Relaxed structures: C2/m BaBiO3(001) on 4H SiC(0001)B

2 cells of BaBiO3(001) on 8 of SiC(0001)B, with [010] along [11-20]; the film is strained by +0.3% and +0.2% in the plane and −0.2% along its normal. The learned potential PET-MAD placed the film on the substrate, for up to three pairs of terminations. DFT then relaxed up to 6 Å on each side of the interface, with the rest of the substrate held and the rest of the film rigid, and the same atoms of each slab alone.

The interface (20 Ba, 20 Bi, 80 C, 60 O and 80 Si atoms), relaxed in r2SCAN+rVV10:
260
Lattice="6.1479 0 0 0 10.6485 0 0 0 64" pbc="T T F"
Si 4.613 2.718 6.902
Si 3.12 5.3 6.903
Si 6.101 5.298 6.905
Si 1.539 8.043 6.902
Si 0.047 10.624 6.903
Si 3.027 10.623 6.905
C 4.61 0.888 7.125
C 1.536 6.212 7.125
C 1.537 0.869 7.155
C 3.093 3.561 7.156
C 6.135 3.558 7.153
C 4.611 6.193 7.155
C 0.019 8.886 7.156
C 3.061 8.883 7.153
Si 1.537 0.919 9.017
Si 0.029 3.534 9.016
Si 3.049 3.534 9.017
Si 4.611 6.243 9.017
Si 3.103 8.858 9.016
Si 6.122 8.859 9.017
Si 4.612 0.889 9.129
Si 1.538 6.213 9.129
C 1.538 2.662 9.683
C 4.612 2.668 9.664
C 3.079 5.322 9.664
C 6.144 5.322 9.664
C 1.538 7.992 9.664
C 4.612 7.987 9.683
C 0.005 10.646 9.664
C 3.07 10.646 9.664
Si 0 0 11.564
Si 3.074 0 11.564
Si 1.537 2.662 11.564
Si 4.611 2.662 11.564
Si 0 5.324 11.564
Si 3.074 5.324 11.564
Si 1.537 7.986 11.564
Si 4.611 7.986 11.564
C 0 1.775 12.188
C 3.074 1.775 12.188
C 1.537 4.437 12.188
C 4.611 4.437 12.188
C 0 7.099 12.188
C 3.074 7.099 12.188
C 1.537 9.761 12.188
C 4.611 9.761 12.188
Si 0 1.775 14.079
Si 3.074 1.775 14.079
Si 1.537 4.437 14.079
Si 4.611 4.437 14.079
Si 0 7.099 14.079
Si 3.074 7.099 14.079
Si 1.537 9.761 14.079
Si 4.611 9.761 14.079
C 0 0 14.71
C 3.074 0 14.71
C 1.537 2.662 14.71
C 4.611 2.662 14.71
C 0 5.324 14.71
C 3.074 5.324 14.71
C 1.537 7.986 14.71
C 4.611 7.986 14.71
Si 0 0 16.596
Si 3.074 0 16.596
Si 1.537 2.662 16.596
Si 4.611 2.662 16.596
Si 0 5.324 16.596
Si 3.074 5.324 16.596
Si 1.537 7.986 16.596
Si 4.611 7.986 16.596
C 1.537 0.887 17.219
C 4.611 0.887 17.219
C 0 3.549 17.219
C 3.074 3.549 17.219
C 1.537 6.212 17.219
C 4.611 6.212 17.219
C 0 8.874 17.219
C 3.074 8.874 17.219
Si 1.537 0.887 19.111
Si 4.611 0.887 19.111
Si 0 3.549 19.111
Si 3.074 3.549 19.111
Si 1.537 6.212 19.111
Si 4.611 6.212 19.111
Si 0 8.874 19.111
Si 3.074 8.874 19.111
C 0 0 19.741
C 3.074 0 19.741
C 1.537 2.662 19.741
C 4.611 2.662 19.741
C 0 5.324 19.741
C 3.074 5.324 19.741
C 1.537 7.986 19.741
C 4.611 7.986 19.741
Si 0 0 21.627
Si 3.074 0 21.627
Si 1.537 2.662 21.627
Si 4.611 2.662 21.627
Si 0 5.324 21.627
Si 3.074 5.324 21.627
Si 1.537 7.986 21.627
Si 4.611 7.986 21.627
C 0 1.775 22.25
C 3.074 1.775 22.25
C 1.537 4.437 22.25
C 4.611 4.437 22.25
C 0 7.099 22.25
C 3.074 7.099 22.25
C 1.537 9.761 22.25
C 4.611 9.761 22.25
Si 0 1.775 24.142
Si 3.074 1.775 24.142
Si 1.537 4.437 24.142
Si 4.611 4.437 24.142
Si 0 7.099 24.142
Si 3.074 7.099 24.142
Si 1.537 9.761 24.142
Si 4.611 9.761 24.142
C 0 0 24.773
C 3.074 0 24.773
C 1.537 2.662 24.773
C 4.611 2.662 24.773
C 0 5.324 24.773
C 3.074 5.324 24.773
C 1.537 7.986 24.773
C 4.611 7.986 24.773
Si 3.079 0.004 26.681
Si 6.144 0.003 26.691
Si 1.539 2.676 26.668
Si 4.617 2.67 26.652
Si 3.07 5.328 26.668
Si 6.143 5.322 26.671
Si 1.526 7.986 26.668
Si 4.61 7.976 26.695
C 1.542 0.895 27.247
C 3.088 3.549 27.237
C 1.528 6.224 27.248
C 4.609 0.902 27.27
C 6.144 3.546 27.263
C 4.606 6.198 27.281
C 3.065 8.875 27.265
C 6.143 8.878 27.284
Si 3.087 3.551 29.129
Si 1.516 6.212 29.148
Si 4.637 0.921 29.248
Si 1.525 0.953 29.204
Si 0 3.553 29.181
Si 4.6 6.145 29.243
Si 3.067 8.851 29.234
Si 0.004 8.887 29.278
C 3.07 0.015 29.541
C 4.611 7.953 29.61
C 0.02 0.029 29.664
C 1.561 2.712 29.731
C 3.01 5.304 29.738
C 4.608 2.692 29.845
C 0.023 5.303 29.766
C 1.538 7.968 29.839
Bi 1.69 4.415 31.602
Si 1.504 8.027 31.724
Si 4.562 2.749 31.752
O 0.161 8.78 32.23
O 3.876 4.135 32.347
O 3.773 1.501 32.431
O 6.067 2.739 32.42
O 2.812 8.764 32.358
Ba 1.383 0.538 32.519
O 1.495 6.545 32.492
Ba 4.611 6.771 32.502
Bi 4.914 2.431 34.659
Bi 1.823 7.891 34.72
O 3.679 7.031 35.046
O 0.327 1.095 35.067
Ba 4.863 9.618 36.02
O 3.696 1.37 36.122
Ba 1.925 4.27 36.065
O 5.463 3.923 36.233
O 0.816 6.594 36.152
O 2.222 9.295 36.308
Bi 1.864 0.673 37.106
Bi 5.054 5.978 37.091
O 1.794 2.8 38.128
O 4.868 8.124 38.128
Ba 4.855 2.446 38.48
Ba 1.781 7.771 38.48
O 0.189 0.016 38.686
O 3.361 0.027 38.703
O 3.263 5.341 38.686
O 0.287 5.351 38.703
Bi 1.786 4.223 39.707
Bi 4.86 9.548 39.707
O 0.31 3.115 40.735
O 3.285 3.094 40.707
O 0.211 8.418 40.707
O 3.384 8.439 40.735
Ba 1.792 0.675 40.932
Ba 4.866 6 40.932
O 4.844 0.321 41.285
O 1.77 5.645 41.285
Bi 4.86 2.424 42.227
Bi 1.786 7.749 42.227
O 4.868 4.526 43.172
O 1.794 9.85 43.172
Ba 1.781 4.173 43.523
Ba 4.855 9.497 43.523
O 3.263 1.742 43.73
O 0.287 1.753 43.747
O 0.189 7.067 43.73
O 3.361 7.078 43.747
Bi 1.786 0.625 44.75
Bi 4.86 5.95 44.75
O 0.211 4.82 45.75
O 3.384 4.841 45.779
O 3.285 10.145 45.75
O 0.31 10.165 45.779
Ba 4.866 2.402 45.976
Ba 1.792 7.726 45.976
O 1.77 2.047 46.329
O 4.844 7.371 46.329
Bi 1.786 4.151 47.271
Bi 4.86 9.475 47.271
O 4.868 0.928 48.215
O 1.794 6.252 48.215
Ba 1.781 0.575 48.567
Ba 4.855 5.899 48.567
O 0.189 3.469 48.774
O 3.361 3.479 48.79
O 0.287 8.804 48.79
O 3.263 8.793 48.774
Bi 4.86 2.352 49.794
Bi 1.786 7.676 49.794
O 0.211 1.222 50.794
O 3.384 1.243 50.822
O 3.285 6.546 50.794
O 0.31 6.567 50.822
Ba 1.792 4.128 51.019
Ba 4.866 9.452 51.019
O 4.844 3.773 51.373
O 1.77 9.097 51.373
Bi 4.852 5.85 52.302
Bi 1.732 0.549 52.357
O 1.712 2.63 53.252
O 4.739 8.021 53.313
Ba 1.812 7.615 53.503
Ba 4.732 2.216 53.714
O 3.221 5.211 53.78
O 0.31 5.283 53.808
O 0.099 10.513 53.763
O 3.192 10.463 54.09
Bi 1.725 4.093 54.81
Bi 4.816 9.342 54.917
O 0.163 3.114 55.715
O 0.259 7.953 55.685
O 3.212 3.076 55.76
O 3.364 7.933 55.858
Ba 1.506 0.868 56.029
Ba 4.785 5.331 56.005
O 5.134 10.613 56.418
O 1.771 5.578 56.531
Bi 1.729 7.544 57.085

The strained slab of C2/m BaBiO3(001) alone (20 Ba, 20 Bi and 60 O atoms), relaxed in r2SCAN+rVV10:
100
Lattice="6.1479 0 0 0 10.6485 0 0 0 38.4" pbc="T T F"
Bi 1.941 4.326 6.87
O 4.423 1.268 7.589
O 1.445 6.166 7.64
Ba 1.798 0.504 8.024
Ba 4.859 6.675 7.963
O 0.71 3.23 8.11
O 3.59 4.192 8.12
O 3.277 8.775 8.158
O 0.235 8.878 8.262
Bi 4.854 2.545 9.055
Bi 1.753 7.859 9.168
O 0.085 1.271 10.093
O 3.241 1.659 10.182
O 3.215 6.695 10.178
O 0.291 6.794 10.289
Ba 4.777 9.689 10.284
Ba 1.784 4.326 10.421
O 5.087 3.965 10.558
O 1.887 9.351 10.685
Bi 1.725 0.751 11.633
Bi 4.832 6.091 11.664
O 1.74 2.838 12.587
O 4.814 8.162 12.587
Ba 4.801 2.485 12.939
Ba 1.727 7.809 12.939
O 0.135 0.055 13.146
O 3.209 5.379 13.146
O 3.308 0.066 13.162
O 0.234 5.39 13.162
Bi 1.732 4.262 14.166
Bi 4.806 9.586 14.166
O 3.231 3.132 15.166
O 0.256 3.153 15.194
O 0.157 8.457 15.166
O 3.33 8.478 15.194
Ba 1.738 0.714 15.391
Ba 4.812 6.038 15.391
O 4.79 0.359 15.745
O 1.716 5.683 15.745
Bi 4.806 2.463 16.687
Bi 1.732 7.787 16.687
O 4.814 4.564 17.631
O 1.74 9.889 17.631
Ba 1.727 4.211 17.983
Ba 4.801 9.535 17.983
O 0.234 1.792 18.206
O 3.209 1.781 18.189
O 0.135 7.105 18.189
O 3.308 7.116 18.206
Bi 1.732 0.664 19.209
Bi 4.806 5.988 19.209
O 0.157 4.859 20.209
O 3.33 4.88 20.238
O 0.256 10.204 20.238
O 3.231 10.183 20.209
Ba 4.812 2.44 20.435
Ba 1.738 7.764 20.435
O 1.716 2.085 20.788
O 4.79 7.41 20.788
Bi 1.732 4.189 21.73
Bi 4.806 9.513 21.73
O 4.814 0.966 22.674
O 1.74 6.291 22.674
Ba 1.727 0.613 23.026
Ba 4.801 5.937 23.026
O 0.135 3.507 23.233
O 3.308 3.518 23.25
O 0.234 8.842 23.25
O 3.209 8.832 23.233
Bi 4.806 2.39 24.253
Bi 1.732 7.714 24.253
O 0.157 1.261 25.253
O 3.33 1.282 25.282
O 0.256 6.606 25.282
O 3.231 6.585 25.253
Ba 1.738 4.166 25.479
Ba 4.812 9.491 25.479
O 4.79 3.812 25.832
O 1.716 9.136 25.832
Bi 1.678 0.587 26.817
Bi 4.798 5.889 26.762
O 1.658 2.668 27.712
O 4.685 8.06 27.772
Ba 1.758 7.653 27.962
Ba 4.678 2.255 28.173
O 3.167 5.25 28.239
O 0.045 10.551 28.222
O 0.256 5.322 28.268
O 3.138 10.502 28.549
Bi 1.671 4.131 29.269
Bi 4.762 9.38 29.376
O 0.205 7.991 30.145
O 3.158 3.115 30.219
O 0.109 3.153 30.174
O 3.309 7.971 30.317
Ba 1.452 0.906 30.488
Ba 4.731 5.37 30.465
O 5.08 0.003 30.877
O 1.717 5.616 30.99
Bi 1.675 7.583 31.544

The interface (20 Ba, 20 Bi, 80 C, 60 O and 80 Si atoms), relaxed in r2SCAN+rVV10:
260
Lattice="6.1479 0 0 0 10.6485 0 0 0 64" pbc="T T F"
Si 1.573 0.908 6.878
Si 4.57 0.908 6.88
Si 3.072 3.503 6.877
Si 1.496 6.232 6.88
Si 4.647 6.232 6.878
Si 6.146 8.827 6.877
C 3.072 5.322 7.127
C 6.146 10.647 7.127
C 3.072 0.026 7.162
C 1.562 2.645 7.168
C 4.585 2.647 7.163
C 6.146 5.35 7.162
C 1.511 7.971 7.163
C 4.636 7.969 7.168
Si 1.53 2.666 9.049
Si 4.617 2.666 9.047
Si 6.146 5.317 9.046
Si 1.543 7.99 9.047
Si 4.604 7.99 9.049
Si 3.072 10.641 9.046
Si 6.146 0 9.139
Si 3.072 5.325 9.139
C 3.073 1.774 9.699
C 6.147 1.779 9.68
C 1.532 4.435 9.68
C 4.613 4.434 9.68
C 3.073 7.103 9.68
C 6.147 7.099 9.699
C 1.539 9.759 9.68
C 4.606 9.759 9.68
Si 0 1.775 11.585
Si 3.074 1.775 11.585
Si 1.537 4.437 11.585
Si 4.611 4.437 11.585
Si 0 7.099 11.585
Si 3.074 7.099 11.585
Si 1.537 9.761 11.585
Si 4.611 9.761 11.585
C 0 0 12.216
C 3.074 0 12.216
C 1.537 2.662 12.216
C 4.611 2.662 12.216
C 0 5.324 12.216
C 3.074 5.324 12.216
C 1.537 7.986 12.216
C 4.611 7.986 12.216
Si 0 0 14.101
Si 3.074 0 14.101
Si 1.537 2.662 14.101
Si 4.611 2.662 14.101
Si 0 5.324 14.101
Si 3.074 5.324 14.101
Si 1.537 7.986 14.101
Si 4.611 7.986 14.101
C 1.537 0.887 14.725
C 4.611 0.887 14.725
C 0 3.549 14.725
C 3.074 3.549 14.725
C 1.537 6.212 14.725
C 4.611 6.212 14.725
C 0 8.874 14.725
C 3.074 8.874 14.725
Si 1.537 0.887 16.616
Si 4.611 0.887 16.616
Si 0 3.549 16.616
Si 3.074 3.549 16.616
Si 1.537 6.212 16.616
Si 4.611 6.212 16.616
Si 0 8.874 16.616
Si 3.074 8.874 16.616
C 0 0 17.247
C 3.074 0 17.247
C 1.537 2.662 17.247
C 4.611 2.662 17.247
C 0 5.324 17.247
C 3.074 5.324 17.247
C 1.537 7.986 17.247
C 4.611 7.986 17.247
Si 0 0 19.133
Si 3.074 0 19.133
Si 1.537 2.662 19.133
Si 4.611 2.662 19.133
Si 0 5.324 19.133
Si 3.074 5.324 19.133
Si 1.537 7.986 19.133
Si 4.611 7.986 19.133
C 0 1.775 19.756
C 3.074 1.775 19.756
C 1.537 4.437 19.756
C 4.611 4.437 19.756
C 0 7.099 19.756
C 3.074 7.099 19.756
C 1.537 9.761 19.756
C 4.611 9.761 19.756
Si 0 1.775 21.648
Si 3.074 1.775 21.648
Si 1.537 4.437 21.648
Si 4.611 4.437 21.648
Si 0 7.099 21.648
Si 3.074 7.099 21.648
Si 1.537 9.761 21.648
Si 4.611 9.761 21.648
C 0 0 22.279
C 3.074 0 22.279
C 1.537 2.662 22.279
C 4.611 2.662 22.279
C 0 5.324 22.279
C 3.074 5.324 22.279
C 1.537 7.986 22.279
C 4.611 7.986 22.279
Si 0 0 24.164
Si 3.074 0 24.164
Si 1.537 2.662 24.164
Si 4.611 2.662 24.164
Si 0 5.324 24.164
Si 3.074 5.324 24.164
Si 1.537 7.986 24.164
Si 4.611 7.986 24.164
C 1.537 0.887 24.787
C 4.611 0.887 24.787
C 0 3.549 24.787
C 3.074 3.549 24.787
C 1.537 6.212 24.787
C 4.611 6.212 24.787
C 0 8.874 24.787
C 3.074 8.874 24.787
Si 1.539 0.875 26.693
Si 4.622 0.882 26.697
Si 0.001 3.552 26.709
Si 3.08 3.55 26.7
Si 1.528 6.216 26.679
Si 4.612 6.219 26.687
Si 3.074 8.872 26.688
Si 6.14 8.867 26.679
C 3.084 0.008 27.283
C 1.543 2.659 27.302
C 4.616 2.661 27.321
C 0 5.333 27.304
C 3.065 5.328 27.279
C 1.521 7.981 27.27
C 4.615 7.979 27.298
C 0.005 10.634 27.312
Si 3.086 5.387 29.231
Si 1.523 7.983 29.158
Si 4.609 7.986 29.213
Si 3.094 10.639 29.179
Si 1.545 2.626 29.261
Si 4.602 2.666 29.305
Si 6.116 5.353 29.272
Si 0.01 10.568 29.276
C 6.144 1.729 29.63
C 1.538 4.444 29.562
C 4.585 4.457 29.691
C 3.047 7.144 29.761
C 1.601 9.733 29.768
C 4.587 9.733 29.798
C 3.071 1.747 29.862
C 0.001 7.121 29.869
Bi 2.919 8.839 31.639
Si 3.103 1.809 31.745
Si 0.046 7.175 31.776
O 4.45 2.563 32.247
O 1.793 2.552 32.366
O 0.841 5.927 32.449
O 4.691 7.154 32.447
O 0.725 8.561 32.376
O 3.108 0.334 32.522
Ba 6.145 0.547 32.528
Ba 3.226 4.966 32.557
Bi 2.785 1.673 34.745
Bi 5.842 6.865 34.684
O 0.926 0.82 35.075
O 4.277 5.534 35.107
Ba 5.899 3.404 36.051
O 0.915 5.805 36.141
Ba 2.69 8.699 36.09
O 3.789 0.378 36.171
O 2.395 3.08 36.334
O 5.302 8.358 36.257
Bi 2.746 5.107 37.129
Bi 5.702 10.413 37.119
O 5.901 1.909 38.154
O 2.827 7.233 38.154
Ba 2.814 1.556 38.506
Ba 5.888 6.88 38.506
O 1.222 4.45 38.713
O 4.394 4.461 38.73
O 1.321 9.785 38.73
O 4.296 9.774 38.713
Bi 5.893 3.333 39.733
Bi 2.819 8.657 39.733
O 1.244 2.203 40.733
O 4.318 7.527 40.733
O 4.417 2.224 40.762
O 1.343 7.548 40.762
Ba 2.825 5.109 40.959
Ba 5.899 10.433 40.959
O 5.877 4.754 41.312
O 2.803 10.078 41.312
Bi 2.819 1.534 42.254
Bi 5.893 6.858 42.254
O 2.827 3.635 43.198
O 5.901 8.96 43.198
Ba 5.888 3.282 43.55
Ba 2.814 8.606 43.55
O 1.222 0.852 43.757
O 4.394 0.863 43.773
O 1.321 6.187 43.773
O 4.296 6.176 43.757
Bi 2.819 5.059 44.777
Bi 5.893 10.383 44.777
O 4.318 3.929 45.777
O 1.343 3.95 45.805
O 1.244 9.254 45.777
O 4.417 9.275 45.805
Ba 2.825 1.511 46.002
Ba 5.899 6.835 46.002
O 5.877 1.156 46.356
O 2.803 6.48 46.356
Bi 5.893 3.26 47.298
Bi 2.819 8.584 47.298
O 2.827 0.037 48.242
O 5.901 5.362 48.242
Ba 2.814 5.008 48.594
Ba 5.888 10.332 48.594
O 1.321 2.589 48.817
O 4.296 2.578 48.8
O 1.222 7.902 48.8
O 4.394 7.913 48.817
Bi 2.819 1.461 49.821
Bi 5.893 6.785 49.821
O 4.318 0.332 50.821
O 1.343 0.352 50.849
O 1.244 5.656 50.821
O 4.417 5.677 50.849
Ba 5.899 3.237 51.046
Ba 2.825 8.561 51.046
O 2.803 2.882 51.399
O 5.877 8.207 51.399
Bi 5.885 10.284 52.329
Bi 2.765 4.982 52.384
O 5.772 1.806 53.34
O 2.745 7.064 53.279
Ba 2.845 1.4 53.53
Ba 5.765 6.65 53.74
O 1.132 4.298 53.789
O 4.254 9.645 53.807
O 1.343 9.717 53.835
O 4.225 4.248 54.117
Bi 2.758 8.526 54.837
Bi 5.849 3.127 54.944
O 1.292 1.738 55.712
O 1.196 7.548 55.742
O 4.245 7.51 55.786
O 4.396 1.718 55.885
Ba 5.819 9.765 56.032
Ba 2.539 5.302 56.056
O 0.019 4.398 56.445
O 2.804 10.011 56.558
Bi 2.762 1.329 57.111
